Relaxed structures: P63/mmc Tb(0001) on Pm-3m TiTc(100)

5 cells of Tb(0001) on 6 of TiTc(100), with [1-100] along [010]; the film is strained by +1.9% and −1.9% in the plane and +0.1% along its normal. The learned potential PET-MAD placed the film on the substrate, for up to three pairs of terminations. DFT then relaxed up to 6 Å on each side of the interface, with the rest of the substrate held and the rest of the film rigid, and the same atoms of each slab alone.

The interface (Tb25Tc24Ti24), relaxed in r2SCAN+rVV10:
73
Lattice="-6.1761 0 0 -3.088 -9.2641 0 0 0 38.4" pbc="T T F"
Ti -6.168 -6.178 7.218
Ti -3.079 -6.178 7.218
Ti -6.168 -3.09 7.218
Ti -3.079 -3.09 7.218
Ti -6.168 -0.002 7.218
Ti -3.079 -0.002 7.218
Tc -7.714 -7.721 8.505
Tc -4.626 -7.721 8.505
Tc -7.714 -4.633 8.505
Tc -4.626 -4.633 8.505
Tc -4.626 -1.545 8.505
Tc -1.538 -1.545 8.505
Ti -6.172 -6.175 10.142
Ti -3.083 -6.175 10.142
Ti -6.172 -3.087 10.142
Ti -3.083 -3.087 10.142
Ti -6.172 0.001 10.142
Ti -3.084 0.001 10.142
Tc -7.717 -7.72 11.634
Tc -4.629 -7.72 11.634
Tc -7.717 -4.632 11.634
Tc -4.629 -4.632 11.634
Tc -4.629 -1.544 11.634
Tc -1.541 -1.544 11.634
Ti -0.001 -0.001 13.149
Ti -6.165 -6.163 13.199
Ti -3.087 -6.172 13.204
Ti -6.176 -3.094 13.205
Ti -3.076 -3.101 13.198
Ti -3.081 -0.001 13.172
Tc -7.721 -7.694 14.689
Tc -4.626 -7.712 14.726
Tc -4.633 -1.577 14.691
Tc -1.54 -1.556 14.727
Tc -7.707 -4.628 14.753
Tc -4.621 -4.64 14.753
Ti -6.122 -0.002 16.124
Ti -3.13 -0.004 16.178
Ti -6.165 -6.15 16.321
Ti -3.071 -6.179 16.314
Ti -6.163 -3.088 16.313
Ti -3.079 -3.116 16.321
Tc -7.699 -7.751 17.722
Tc -4.619 -1.515 17.724
Tc -4.72 -8.03 17.763
Tc -4.619 -4.682 17.824
Tc -1.53 -4.588 17.822
Tc -1.628 -1.235 17.767
Tb -3.129 -7.002 19.701
Tb -6.197 -5.875 19.698
Tb -3.116 -3.408 19.696
Tb -6.22 -2.296 19.7
Tb -3.401 -0.007 19.84
Tb -1.037 -0.009 22.535
Tb -4.169 -5.532 22.67
Tb -7.258 -3.748 22.668
Tb -7.245 -7.411 22.756
Tb -4.156 -1.869 22.755
Tb -3.202 -7.427 25.448
Tb -6.29 -5.574 25.448
Tb -3.202 -3.721 25.448
Tb -6.29 -1.868 25.448
Tb -3.202 -0.015 25.448
Tb -7.275 -7.43 28.31
Tb -4.187 -5.577 28.31
Tb -7.275 -3.724 28.31
Tb -4.187 -1.871 28.31
Tb -1.099 -0.018 28.31
Tb -3.207 -7.44 31.045
Tb -6.295 -5.588 31.045
Tb -3.207 -3.735 31.045
Tb -6.295 -1.882 31.045
Tb -3.207 -0.029 31.045

The strained slab of P63/mmc Tb(0001) alone (Tb25), relaxed in r2SCAN+rVV10:
25
Lattice="-6.1761 0 0 -3.088 -9.2641 0 0 0 25.6" pbc="T T F"
Tb -3.126 -7.424 7.202
Tb -6.215 -5.572 7.203
Tb -3.125 -3.719 7.201
Tb -6.212 -1.863 7.206
Tb -3.123 -0.015 7.201
Tb -7.194 -7.417 9.942
Tb -4.104 -5.564 9.942
Tb -7.193 -3.709 9.943
Tb -4.105 -1.858 9.943
Tb -1.017 -0.003 9.945
Tb -3.119 -7.411 12.803
Tb -6.207 -5.559 12.803
Tb -3.119 -3.706 12.803
Tb -6.207 -1.853 12.803
Tb -3.119 0 12.803
Tb -7.192 -7.415 15.665
Tb -4.104 -5.562 15.665
Tb -7.192 -3.709 15.665
Tb -4.104 -1.856 15.665
Tb -1.016 -0.003 15.665
Tb -3.124 -7.425 18.399
Tb -6.212 -5.572 18.399
Tb -3.124 -3.72 18.399
Tb -6.212 -1.867 18.399
Tb -3.124 -0.014 18.399
